Relaxed structures from a DFT study of N on C's site at the C core of the basal 30° Shockley partial in SiC (P63mc)

They can include metastable forms and reference structures, such as a clean host or a free molecule. Learned potentials proposed many of the starting structures, and made any amorphous part.

The defect in the dipole's cell (C447NSi448, charge -1), relaxed in r2SCAN:
896
Lattice="19.1785 -20.1684 -0.681 18.2296 20.1684 0.7312 0 0 12.3107" pbc="T T T"
Si 20.817 -2.199 0.13
C 15.384 -0.332 0.065
Si 11.786 0.255 0.123
C 17.268 -17.957 0.191
Si 20.837 -17.334 0.195
C 20.886 -15.442 0.249
C 20.898 -5.353 0.24
Si 19.105 -4.728 0.227
C 19.054 -2.834 0.154
C 24.433 -2.8 0.184
Si 15.48 -2.218 0.184
Si 26.209 -2.137 0.196
C 15.551 -15.434 0.285
Si 19.113 -14.809 0.259
C 19.14 -12.913 0.29
C 24.499 -12.924 0.314
Si 15.584 -12.286 0.323
Si 20.926 -12.29 0.291
C 15.592 -10.402 0.322
C 20.932 -10.398 0.301
Si 17.368 -9.77 0.301
Si 22.714 -9.763 0.323
C 17.362 -7.878 0.282
C 22.707 -7.861 0.316
Si 15.581 -7.256 0.297
Si 20.919 -7.244 0.282
C 15.561 -5.373 0.268
Si 13.777 -4.747 0.308
Si 24.474 -4.697 0.277
C 13.733 -2.859 0.263
C 13.805 -12.902 0.363
C 10.258 -10.387 0.427
C 26.288 -10.404 0.384
Si 12.037 -9.767 0.374
C 12.034 -7.887 0.355
Si 10.257 -7.266 0.415
Si 26.286 -7.213 0.391
C 10.255 -5.395 0.424
C 26.281 -5.3 0.358
Si 28.071 -9.771 0.45
C 28.067 -7.857 0.476
Si 8.484 -4.766 0.509
Si 29.895 -4.7 0.543
Si 10.237 -2.247 0.467
C 10.239 -0.468 0.532
C 31.673 -5.352 0.596
C 8.481 -2.899 0.569
C 29.939 -2.802 0.603
C 3.223 -2.842 0.666
Si 5.008 -2.217 0.652
Si 31.753 -2.192 0.69
C 5.088 -0.324 0.738
Si 8.661 0.255 0.734
C 31.879 -0.297 0.836
Si 3.336 0.312 0.77
Si 35.42 0.321 0.838
Si 30.142 0.344 0.909
C 3.426 2.203 0.873
Si 7.043 2.795 0.945
C 8.815 2.143 1.01
C 30.201 2.243 1.025
Si 33.739 2.846 0.961
C 7.08 4.694 0.999
Si 5.301 5.34 0.966
Si 7.112 7.857 1.04
Si 28.48 2.973 1.141
Si 10.696 5.287 1.122
Si 32.017 5.376 1.069
C 10.69 7.208 1.123
C 28.49 4.829 1.163
Si 26.71 5.423 1.24
C 26.709 7.3 1.231
Si 12.472 7.847 1.204
Si 28.488 7.909 1.172
C 12.465 9.751 1.215
Si 24.928 10.406 1.227
C 24.931 12.287 1.222
Si 12.473 12.92 1.248
C 24.999 2.253 1.314
Si 12.521 2.773 1.349
C 12.499 4.679 1.257
C 23.183 4.754 1.321
Si 16.076 5.346 1.324
Si 21.404 5.374 1.341
C 16.053 7.244 1.281
C 21.385 7.266 1.309
Si 17.828 7.875 1.303
Si 23.155 7.9 1.284
C 17.819 9.765 1.292
C 23.151 9.779 1.266
Si 14.248 10.386 1.261
Si 19.597 10.4 1.292
C 14.253 12.289 1.282
C 19.604 12.293 1.3
Si 17.828 12.915 1.308
Si 23.162 12.915 1.27
C 17.853 14.805 1.34
C 23.177 14.796 1.301
Si 16.082 15.437 1.339
Si 21.414 15.435 1.338
Si 25.073 0.353 1.436
C 14.349 2.186 1.421
C 19.708 2.216 1.425
Si 17.917 2.835 1.423
Si 23.224 2.866 1.37
C 17.866 4.725 1.355
C 16.131 17.333 1.4
Si 17.923 17.964 1.418
C 23.344 -0.297 1.524
Si 19.805 0.32 1.529
C 18 19.859 1.496
C 18.058 -0.321 1.565
Si 14.484 0.288 1.604
C 19.929 -17.959 1.72
Si 18.166 -17.329 1.739
C 16.394 -2.846 1.724
C 21.732 -2.822 1.692
Si 18.148 -2.209 1.68
Si 23.501 -2.181 1.687
C 12.755 -0.361 1.7
C 18.214 -15.439 1.793
Si 16.446 -14.804 1.823
Si 21.79 -14.813 1.798
C 21.816 -12.914 1.829
Si 18.251 -12.289 1.833
C 18.26 -10.401 1.838
Si 20.039 -9.767 1.837
C 14.7 -7.886 1.846
C 20.032 -7.872 1.823
Si 18.248 -7.252 1.815
C 18.227 -5.365 1.777
C 23.583 -5.335 1.818
Si 16.44 -4.737 1.789
Si 21.783 -4.718 1.773
C 27.207 -2.722 1.815
Si 12.844 -2.236 1.814
C 16.47 -12.912 1.853
Si 12.924 -12.272 1.913
Si 23.605 -12.294 1.851
C 12.928 -10.396 1.905
C 23.609 -10.396 1.869
Si 14.704 -9.771 1.866
Si 25.394 -9.762 1.913
C 25.388 -7.849 1.919
Si 12.92 -7.269 1.883
Si 23.598 -7.231 1.86
C 12.91 -5.396 1.867
Si 27.191 -4.656 1.903
Si 9.366 -9.768 1.973
C 9.364 -7.893 1.959
Si 7.591 -7.27 2.024
Si 28.966 -7.226 2.033
Si 11.133 -4.773 1.959
C 11.108 -2.901 1.992
C 7.596 -5.4 2.05
C 28.976 -5.319 2.051
Si 5.839 -4.745 2.11
Si 7.645 -2.241 2.137
Si 29.052 -2.16 2.143
Si 32.582 -4.724 2.159
C 5.863 -2.857 2.174
C 32.631 -2.826 2.227
Si 2.35 -2.207 2.216
Si 34.431 -2.202 2.266
C 7.724 -0.352 2.257
C 2.421 -0.312 2.29
Si 0.669 0.319 2.314
Si 5.985 0.294 2.303
Si 27.635 0.551 2.347
C 34.518 -0.306 2.365
Si 32.761 0.329 2.402
Si 4.337 2.825 2.433
C 29.274 -0.293 2.454
C 6.106 2.185 2.451
C 32.844 2.219 2.495
C 4.387 4.719 2.489
Si 9.773 2.721 2.616
Si 31.092 2.862 2.566
C 9.79 4.647 2.629
C 31.124 4.751 2.614
Si 8 5.307 2.56
C 8.007 7.222 2.585
C 27.62 2.37 2.704
Si 29.37 5.421 2.694
C 29.376 7.297 2.703
Si 9.793 7.845 2.652
C 9.788 9.753 2.679
Si 11.57 10.389 2.745
Si 25.852 2.919 2.824
C 25.828 4.792 2.797
Si 13.394 5.323 2.796
Si 24.054 5.399 2.844
C 13.376 7.228 2.759
C 18.722 7.255 2.849
C 24.044 7.284 2.82
Si 15.154 7.862 2.809
Si 20.494 7.885 2.845
Si 25.818 7.908 2.777
C 15.145 9.757 2.806
C 20.487 9.771 2.829
C 25.816 9.781 2.758
Si 16.926 10.393 2.828
Si 22.263 10.406 2.809
C 11.57 12.298 2.772
C 16.932 12.29 2.842
C 22.269 12.293 2.811
Si 15.153 12.913 2.83
Si 20.497 12.917 2.84
C 11.602 2.128 2.885
C 22.358 2.231 2.928
Si 15.241 2.82 2.945
Si 20.577 2.848 2.95
C 15.193 4.712 2.865
C 20.529 4.737 2.891
Si 18.745 5.36 2.887
C 15.178 14.807 2.862
C 20.517 14.803 2.871
Si 18.751 15.437 2.888
C 18.795 17.33 2.946
C 26.055 -0.247 2.989
Si 22.446 0.336 3.043
C 17.045 2.207 2.973
C 15.436 -0.335 3.136
C 20.702 -0.311 3.088
Si 17.164 0.31 3.09
C 19.053 -2.834 3.234
Si 20.815 -2.199 3.21
Si 11.772 0.23 3.236
C 17.267 -17.956 3.268
Si 20.831 -17.331 3.273
C 20.883 -15.44 3.327
Si 19.111 -14.808 3.337
C 15.572 -5.38 3.345
C 20.898 -5.354 3.319
Si 19.105 -4.728 3.305
C 13.764 -2.876 3.333
C 24.449 -2.787 3.26
Si 15.502 -2.222 3.257
Si 26.236 -2.118 3.279
C 15.551 -15.434 3.362
C 13.806 -12.903 3.441
C 19.139 -12.912 3.368
C 24.498 -12.923 3.392
Si 15.585 -12.288 3.401
Si 20.924 -12.289 3.369
C 15.594 -10.405 3.399
C 20.932 -10.398 3.38
Si 17.37 -9.772 3.378
Si 22.714 -9.764 3.401
C 12.035 -7.896 3.433
C 17.366 -7.881 3.36
C 22.706 -7.862 3.395
Si 15.586 -7.262 3.375
Si 20.919 -7.244 3.361
C 26.283 -5.3 3.434
Si 13.791 -4.761 3.382
Si 24.48 -4.69 3.354
C 10.256 -10.388 3.505
C 26.288 -10.404 3.462
Si 12.037 -9.773 3.451
Si 28.071 -9.771 3.528
Si 10.253 -7.289 3.489
Si 26.286 -7.213 3.468
C 10.248 -5.429 3.498
C 28.067 -7.857 3.554
Si 8.48 -4.787 3.586
Si 29.894 -4.701 3.626
Si 10.239 -2.324 3.59
C 31.672 -5.352 3.675
C 8.474 -2.916 3.651
C 3.212 -2.844 3.742
C 29.936 -2.804 3.693
Si 4.991 -2.217 3.727
Si 31.748 -2.188 3.774
C 5.05 -0.323 3.812
Si 3.312 0.314 3.844
Si 8.578 0.255 3.849
C 31.859 -0.293 3.933
Si 35.422 0.321 3.915
Si 30.102 0.352 4.005
C 3.417 2.206 3.951
Si 7.032 2.8 4.024
Si 33.739 2.847 4.038
Si 5.298 5.342 4.043
C 10.21 -0.514 4.149
C 8.807 2.136 4.088
C 30.204 2.241 4.109
C 7.079 4.696 4.077
Si 32.018 5.376 4.146
Si 7.111 7.858 4.118
Si 28.474 2.929 4.228
C 28.486 4.804 4.244
Si 10.699 5.291 4.195
C 10.691 7.21 4.2
Si 28.487 7.91 4.25
C 12.503 4.682 4.325
Si 26.712 5.417 4.318
C 26.709 7.296 4.309
Si 12.473 7.848 4.282
C 12.465 9.751 4.293
C 23.15 9.778 4.343
Si 14.249 10.387 4.338
Si 24.928 10.404 4.305
C 24.93 12.283 4.301
Si 12.473 12.92 4.325
Si 23.16 12.912 4.347
C 24.999 2.262 4.389
Si 12.534 2.782 4.41
Si 23.224 2.867 4.446
C 17.867 4.726 4.435
C 23.183 4.755 4.398
Si 16.076 5.346 4.403
Si 21.404 5.374 4.418
C 16.053 7.244 4.36
C 21.384 7.266 4.386
Si 17.828 7.875 4.381
Si 23.154 7.899 4.361
C 17.819 9.765 4.37
Si 19.597 10.399 4.37
C 14.254 12.289 4.359
C 19.604 12.293 4.378
Si 17.829 12.915 4.386
C 17.853 14.804 4.418
C 23.173 14.793 4.377
Si 16.082 15.437 4.416
Si 21.41 15.433 4.415
Si 25.113 0.37 4.497
C 14.36 2.188 4.488
C 19.709 2.216 4.505
Si 17.918 2.835 4.502
C 16.131 17.333 4.477
Si 17.922 17.964 4.495
C 23.364 -0.288 4.586
Si 14.536 0.291 4.647
Si 19.805 0.32 4.613
C 18 19.859 4.573
C 12.844 -0.371 4.72
C 18.058 -0.32 4.654
C 19.927 -17.958 4.799
Si 18.165 -17.329 4.817
C 16.397 -2.846 4.808
C 21.735 -2.82 4.768
Si 18.151 -2.209 4.762
Si 23.506 -2.174 4.76
C 18.213 -15.439 4.872
Si 16.445 -14.805 4.902
Si 21.788 -14.811 4.876
C 16.469 -12.912 4.932
C 21.816 -12.913 4.906
Si 18.251 -12.289 4.912
Si 23.606 -12.295 4.929
C 18.26 -10.402 4.917
C 23.61 -10.396 4.947
Si 14.708 -9.777 4.944
Si 20.039 -9.768 4.916
C 14.708 -7.895 4.923
C 20.032 -7.872 4.902
Si 18.248 -7.252 4.893
Si 23.598 -7.231 4.937
C 12.932 -5.423 4.942
C 18.228 -5.365 4.857
C 23.584 -5.335 4.893
Si 16.442 -4.738 4.868
Si 21.784 -4.716 4.85
C 27.198 -2.732 4.897
Si 12.878 -2.263 4.869
Si 12.924 -12.273 4.991
C 12.929 -10.397 4.984
Si 25.395 -9.762 4.991
C 9.364 -7.895 5.042
C 25.389 -7.848 4.997
Si 12.931 -7.287 4.959
Si 11.156 -4.839 5.017
Si 27.189 -4.659 4.981
C 11.171 -3.013 5.02
Si 9.365 -9.77 5.054
Si 7.59 -7.274 5.103
Si 28.966 -7.228 5.111
C 7.591 -5.403 5.129
C 28.974 -5.323 5.129
Si 5.83 -4.752 5.186
Si 32.583 -4.725 5.236
C 5.842 -2.867 5.247
Si 7.606 -2.247 5.204
Si 29.022 -2.148 5.222
C 32.636 -2.829 5.303
Si 2.348 -2.207 5.296
Si 34.434 -2.202 5.343
C 7.608 -0.357 5.312
C 2.42 -0.312 5.375
C 34.526 -0.306 5.441
Si 0.666 0.318 5.396
Si 5.921 0.301 5.376
C 29.161 -0.263 5.515
Si 32.773 0.331 5.471
C 6.095 2.188 5.528
Si 4.33 2.831 5.512
C 32.847 2.221 5.573
Si 31.096 2.864 5.64
C 4.385 4.721 5.566
Si 8.003 5.305 5.636
Si 9.797 2.729 5.683
C 9.797 4.649 5.702
C 31.126 4.752 5.691
C 8.008 7.221 5.662
Si 9.794 7.845 5.73
C 27.591 2.374 5.778
Si 29.371 5.423 5.763
C 13.375 7.226 5.837
C 29.377 7.298 5.778
C 9.788 9.753 5.757
C 25.816 9.78 5.837
Si 11.57 10.389 5.822
C 11.57 12.298 5.849
C 10.243 -0.521 5.904
C 11.639 2.149 5.945
Si 25.837 2.93 5.899
C 15.191 4.711 5.944
C 25.822 4.799 5.877
Si 13.392 5.319 5.875
Si 24.051 5.402 5.922
C 18.722 7.255 5.927
C 24.042 7.286 5.898
Si 15.153 7.862 5.887
Si 20.494 7.885 5.923
Si 25.817 7.907 5.854
C 15.144 9.757 5.883
C 20.487 9.771 5.908
Si 16.926 10.392 5.906
Si 22.264 10.405 5.888
C 16.932 12.29 5.92
C 22.269 12.293 5.89
Si 15.154 12.913 5.908
Si 20.497 12.916 5.918
C 15.179 14.806 5.94
C 20.517 14.802 5.95
C 25.948 -0.285 6.046
C 22.362 2.231 6.007
Si 15.236 2.819 6.023
Si 20.579 2.847 6.029
C 20.53 4.736 5.97
Si 18.746 5.36 5.966
Si 18.75 15.436 5.967
C 18.793 17.33 6.025
Si 22.459 0.336 6.114
Si 27.59 0.555 6.141
C 17.04 2.206 6.053
C 15.409 -0.332 6.226
C 20.711 -0.311 6.167
Si 11.875 0.256 6.17
Si 17.151 0.31 6.178
C 17.267 -17.957 6.348
C 19.056 -2.833 6.314
C 24.433 -2.8 6.339
Si 15.498 -2.22 6.339
Si 20.819 -2.199 6.288
Si 20.833 -17.332 6.352
C 15.551 -15.434 6.441
C 20.885 -15.441 6.405
Si 19.112 -14.808 6.416
C 19.14 -12.913 6.446
Si 20.925 -12.29 6.447
C 17.365 -7.88 6.439
Si 20.919 -7.244 6.439
C 15.569 -5.378 6.424
C 20.899 -5.353 6.397
Si 19.106 -4.728 6.384
Si 24.474 -4.697 6.433
C 13.756 -2.869 6.417
Si 26.208 -2.137 6.351
C 13.805 -12.903 6.52
C 24.502 -12.928 6.469
Si 15.584 -12.287 6.48
C 15.593 -10.404 6.48
C 20.932 -10.398 6.458
C 26.288 -10.405 6.54
Si 12.037 -9.772 6.531
Si 17.37 -9.771 6.457
Si 22.715 -9.764 6.479
C 12.035 -7.893 6.511
C 22.707 -7.862 6.473
Si 15.585 -7.26 6.452
Si 26.285 -7.213 6.547
C 26.281 -5.3 6.513
Si 13.787 -4.758 6.461
Si 10.258 -2.321 6.489
C 10.257 -10.389 6.584
Si 28.071 -9.771 6.606
C 28.067 -7.857 6.632
Si 10.253 -7.284 6.572
C 10.251 -5.419 6.575
Si 8.483 -4.779 6.654
Si 29.895 -4.7 6.698
C 8.489 -2.903 6.696
C 31.673 -5.352 6.752
C 3.214 -2.844 6.822
C 29.94 -2.802 6.758
Si 4.993 -2.219 6.808
Si 31.753 -2.192 6.845
Si 8.662 0.236 6.765
C 5.054 -0.326 6.905
Si 3.315 0.313 6.933
C 31.879 -0.297 6.992
Si 35.418 0.321 6.995
C 3.42 2.204 7.031
Si 30.142 0.344 7.065
C 8.848 2.111 7.146
Si 7.051 2.781 7.095
Si 33.738 2.846 7.117
Si 5.304 5.335 7.12
C 30.202 2.243 7.18
C 7.09 4.682 7.151
Si 32.016 5.376 7.225
Si 7.113 7.856 7.196
Si 28.48 2.973 7.297
C 28.49 4.829 7.318
Si 10.698 5.291 7.275
C 10.69 7.209 7.278
Si 28.487 7.908 7.328
C 12.499 4.68 7.409
Si 26.71 5.423 7.396
C 16.053 7.244 7.438
C 26.708 7.299 7.387
Si 12.473 7.848 7.36
Si 23.154 7.899 7.44
C 12.465 9.751 7.37
C 17.818 9.765 7.447
C 23.151 9.778 7.422
Si 14.249 10.387 7.416
Si 19.597 10.399 7.448
Si 24.928 10.404 7.385
C 14.254 12.289 7.437
C 24.93 12.285 7.382
Si 12.473 12.92 7.403
Si 23.16 12.912 7.427
C 24.999 2.253 7.47
Si 12.526 2.779 7.496
Si 23.224 2.866 7.526
C 17.866 4.725 7.512
C 23.183 4.754 7.477
Si 16.075 5.345 7.481
Si 21.404 5.374 7.497
C 21.385 7.266 7.464
Si 17.828 7.874 7.459
C 19.604 12.293 7.456
Si 17.828 12.914 7.464
C 17.852 14.804 7.496
C 23.174 14.793 7.458
Si 16.081 15.437 7.495
Si 21.41 15.433 7.494
Si 25.074 0.353 7.592
C 14.346 2.188 7.569
C 19.707 2.216 7.582
Si 17.915 2.835 7.58
C 16.13 17.333 7.557
Si 17.921 17.964 7.575
C 18.055 -0.321 7.731
C 23.345 -0.297 7.681
Si 14.467 0.293 7.733
Si 19.803 0.32 7.69
C 17.997 19.859 7.655
C 21.732 -2.823 7.849
Si 18.148 -2.209 7.84
Si 23.502 -2.181 7.844
C 12.706 -0.355 7.797
C 19.928 -17.959 7.877
Si 18.166 -17.329 7.895
C 18.214 -15.439 7.949
C 18.226 -5.364 7.935
Si 16.439 -4.736 7.947
Si 21.783 -4.718 7.93
C 16.393 -2.844 7.887
Si 12.842 -2.239 7.941
Si 16.446 -14.804 7.98
Si 21.793 -14.816 7.953
C 16.47 -12.912 8.01
C 21.819 -12.916 7.984
Si 18.251 -12.289 7.99
Si 23.608 -12.298 8.007
C 18.26 -10.401 7.995
C 23.611 -10.398 8.024
Si 14.703 -9.769 8.022
Si 20.039 -9.767 7.994
C 14.698 -7.882 8.001
C 20.031 -7.871 7.979
Si 12.918 -7.264 8.037
Si 18.247 -7.251 7.971
Si 23.598 -7.231 8.016
C 12.905 -5.386 8.018
C 23.583 -5.335 7.974
C 27.207 -2.722 7.971
Si 12.923 -12.272 8.07
C 12.928 -10.395 8.063
Si 9.366 -9.766 8.133
Si 25.395 -9.763 8.069
C 9.365 -7.891 8.122
C 25.388 -7.849 8.075
Si 11.128 -4.764 8.088
Si 27.192 -4.656 8.058
C 11.097 -2.87 8.076
Si 7.593 -7.266 8.181
Si 28.966 -7.227 8.189
C 7.601 -5.39 8.206
C 28.976 -5.319 8.206
Si 5.839 -4.745 8.263
Si 32.581 -4.724 8.315
C 5.869 -2.857 8.319
Si 7.651 -2.243 8.269
Si 29.052 -2.16 8.299
C 7.767 -0.358 8.349
C 32.631 -2.826 8.383
Si 2.35 -2.207 8.375
Si 34.431 -2.202 8.423
Si 6.007 0.287 8.432
C 2.418 -0.313 8.455
C 34.518 -0.306 8.522
Si 0.667 0.318 8.475
Si 27.636 0.551 8.502
C 29.274 -0.293 8.61
Si 32.761 0.329 8.558
C 6.121 2.175 8.601
Si 4.345 2.819 8.587
C 4.393 4.713 8.643
C 32.843 2.22 8.651
Si 31.092 2.862 8.721
Si 8.004 5.301 8.714
C 8.008 7.217 8.74
Si 9.791 2.721 8.765
C 9.793 4.642 8.779
C 31.124 4.751 8.77
Si 29.37 5.421 8.85
Si 9.793 7.843 8.808
C 9.787 9.752 8.834
C 27.62 2.37 8.86
C 13.375 7.227 8.914
C 29.376 7.298 8.859
Si 25.818 7.908 8.933
C 25.817 9.781 8.915
Si 11.57 10.388 8.9
C 11.57 12.298 8.927
C 11.611 2.129 9.033
Si 25.852 2.919 8.98
C 15.189 4.71 9.021
C 20.528 4.737 9.048
C 25.828 4.793 8.953
Si 13.391 5.321 8.953
Si 18.745 5.36 9.044
Si 24.055 5.399 9
C 18.722 7.255 9.004
C 24.044 7.284 8.976
Si 15.153 7.862 8.965
Si 20.494 7.885 9.001
C 15.144 9.757 8.961
C 20.487 9.771 8.985
Si 16.925 10.393 8.984
Si 22.263 10.406 8.966
C 16.932 12.29 8.998
C 22.269 12.293 8.969
Si 15.153 12.913 8.986
Si 20.497 12.917 8.996
C 15.178 14.806 9.018
C 20.517 14.803 9.028
Si 18.751 15.436 9.045
C 26.056 -0.247 9.145
C 17.035 2.205 9.129
C 22.357 2.23 9.084
Si 15.232 2.818 9.103
Si 20.576 2.848 9.106
C 18.795 17.33 9.103
C 20.701 -0.311 9.246
Si 17.135 0.309 9.247
Si 22.446 0.336 9.2
C 15.383 -0.332 9.291
Si 11.78 0.242 9.326
C 17.267 -17.957 9.425
Si 20.838 -17.335 9.428
C 19.052 -2.834 9.392
C 24.45 -2.788 9.416
Si 15.481 -2.219 9.413
Si 20.814 -2.199 9.367
Si 26.237 -2.118 9.435
C 15.551 -15.434 9.518
C 20.887 -15.443 9.482
Si 19.114 -14.81 9.493
C 19.141 -12.914 9.523
C 24.502 -12.93 9.547
Si 20.926 -12.291 9.524
C 20.932 -10.399 9.535
Si 17.368 -9.769 9.534
C 17.361 -7.877 9.515
C 22.706 -7.863 9.55
Si 15.58 -7.255 9.53
Si 20.918 -7.244 9.517
C 15.56 -5.372 9.5
C 20.897 -5.354 9.475
Si 13.777 -4.745 9.539
Si 19.104 -4.728 9.462
Si 24.48 -4.69 9.51
C 13.732 -2.856 9.488
C 13.806 -12.902 9.597
Si 15.584 -12.285 9.557
C 15.592 -10.401 9.556
C 26.288 -10.406 9.617
Si 12.036 -9.766 9.608
Si 22.714 -9.765 9.556
C 12.033 -7.884 9.588
Si 10.256 -7.266 9.645
Si 26.286 -7.213 9.623
C 10.254 -5.393 9.648
C 26.284 -5.3 9.589
N 10.229 -0.509 9.564
C 10.257 -10.385 9.662
Si 28.072 -9.772 9.683
C 28.068 -7.857 9.709
Si 8.487 -4.761 9.738
Si 10.244 -2.265 9.656
C 31.672 -5.352 9.83
Si 29.894 -4.702 9.781
C 8.492 -2.879 9.79
C 29.935 -2.804 9.849
C 3.224 -2.842 9.897
Si 5.009 -2.216 9.882
Si 31.748 -2.188 9.93
Si 8.683 0.223 9.94
C 5.088 -0.324 9.959
Si 3.336 0.311 9.998
C 31.859 -0.294 10.088
Si 35.422 0.321 10.072
C 3.427 2.202 10.105
Si 30.101 0.352 10.16
C 8.851 2.1 10.233
Si 7.056 2.775 10.177
Si 33.739 2.846 10.194
C 7.092 4.678 10.23
Si 5.307 5.332 10.199
C 30.204 2.241 10.264
Si 32.018 5.377 10.302
Si 7.113 7.855 10.274
Si 28.474 2.929 10.384
C 28.486 4.804 10.4
Si 10.697 5.287 10.354
C 10.69 7.207 10.355
Si 12.472 7.846 10.438
Si 28.487 7.912 10.406
C 12.465 9.75 10.448
C 24.999 2.262 10.544
C 12.499 4.68 10.482
Si 26.712 5.418 10.474
C 16.052 7.243 10.515
C 21.385 7.266 10.542
C 26.71 7.298 10.465
Si 17.827 7.874 10.536
Si 23.155 7.9 10.517
C 17.818 9.764 10.525
C 23.151 9.78 10.499
Si 14.248 10.386 10.494
Si 19.597 10.399 10.526
Si 24.929 10.407 10.461
C 14.253 12.289 10.515
C 19.604 12.293 10.534
C 24.932 12.288 10.458
Si 12.472 12.92 10.481
Si 17.828 12.914 10.542
Si 23.162 12.915 10.503
C 23.178 14.797 10.534
C 14.345 2.189 10.647
Si 12.522 2.78 10.582
Si 23.224 2.867 10.601
C 17.864 4.724 10.59
C 23.183 4.755 10.554
Si 16.073 5.344 10.559
Si 21.405 5.374 10.574
C 17.853 14.804 10.574
Si 16.082 15.437 10.572
Si 21.414 15.435 10.571
C 16.132 17.333 10.633
C 23.365 -0.289 10.74
Si 25.113 0.37 10.652
C 19.704 2.215 10.66
Si 17.912 2.833 10.658
Si 17.923 17.964 10.652
C 18 19.859 10.732
C 18.042 -0.321 10.804
Si 14.467 0.292 10.816
Si 19.795 0.319 10.766
C 21.736 -2.82 10.923
Si 18.14 -2.209 10.916
Si 23.506 -2.174 10.915
C 12.731 -0.349 10.887
C 19.932 -17.96 10.953
Si 18.167 -17.33 10.972
C 18.214 -15.44 11.026
Si 21.792 -14.815 11.031
Si 18.245 -7.25 11.048
C 18.223 -5.363 11.012
C 23.584 -5.335 11.048
Si 16.434 -4.734 11.024
Si 21.785 -4.716 11.006
C 16.382 -2.842 10.961
Si 12.835 -2.231 11.035
Si 16.446 -14.805 11.057
C 16.47 -12.912 11.087
C 21.818 -12.915 11.061
Si 12.924 -12.27 11.146
Si 18.251 -12.289 11.067
Si 23.607 -12.296 11.084
C 12.928 -10.393 11.139
C 18.259 -10.401 11.072
C 23.61 -10.397 11.101
Si 14.703 -9.768 11.099
Si 20.038 -9.767 11.071
Si 25.395 -9.762 11.146
C 14.698 -7.882 11.079
C 20.03 -7.871 11.057
Si 12.919 -7.263 11.116
Si 23.599 -7.231 11.091
C 12.907 -5.388 11.098
Si 27.189 -4.659 11.137
C 27.198 -2.732 11.052
Si 9.367 -9.761 11.209
C 9.368 -7.882 11.196
C 25.389 -7.848 11.152
Si 11.132 -4.761 11.177
C 11.105 -2.894 11.182
Si 7.594 -7.262 11.257
Si 28.966 -7.228 11.267
C 7.601 -5.388 11.282
C 28.974 -5.323 11.284
Si 5.84 -4.743 11.342
Si 32.583 -4.725 11.392
C 5.865 -2.858 11.402
Si 7.643 -2.232 11.371
Si 29.022 -2.149 11.378
C 32.636 -2.829 11.458
Si 2.357 -2.207 11.451
Si 34.433 -2.202 11.498
C 7.719 -0.351 11.453
C 2.434 -0.312 11.527
Si 0.675 0.317 11.55
Si 5.993 0.293 11.516
C 34.525 -0.307 11.596
Si 32.773 0.331 11.626
C 29.161 -0.263 11.67
C 6.113 2.183 11.68
C 32.847 2.221 11.728
Si 4.343 2.823 11.664
C 4.391 4.716 11.721
Si 31.096 2.865 11.795
C 31.126 4.753 11.846
Si 8.004 5.302 11.794
C 8.008 7.219 11.818
C 27.591 2.373 11.933
Si 9.794 2.713 11.858
C 9.793 4.643 11.859
Si 29.371 5.424 11.918
C 29.377 7.299 11.933
Si 9.793 7.843 11.886
C 9.787 9.752 11.912
C 25.822 4.8 12.032
Si 13.389 5.317 12.033
C 13.374 7.224 11.992
Si 15.152 7.861 12.042
Si 25.819 7.91 12.009
C 15.144 9.756 12.039
C 25.818 9.784 11.992
Si 11.57 10.388 11.978
Si 22.264 10.406 12.043
C 11.57 12.298 12.005
C 22.27 12.294 12.045
C 11.626 2.153 12.116
Si 25.837 2.93 12.054
C 15.189 4.709 12.1
C 20.529 4.736 12.124
Si 18.745 5.36 12.12
Si 24.051 5.403 12.077
C 18.722 7.255 12.081
C 24.043 7.287 12.053
Si 20.494 7.885 12.078
C 20.487 9.772 12.063
Si 16.925 10.392 12.062
C 16.932 12.29 12.075
Si 15.153 12.913 12.063
Si 20.498 12.918 12.073
C 15.179 14.805 12.095
C 20.519 14.804 12.105
Si 18.752 15.437 12.122
C 25.948 -0.284 12.201
C 17.034 2.205 12.208
C 22.361 2.23 12.161
Si 15.23 2.816 12.183
Si 20.578 2.847 12.182
C 18.798 17.331 12.18
C 20.709 -0.311 12.317
Si 17.134 0.309 12.327
Si 22.457 0.336 12.267
Si 27.59 0.555 12.296
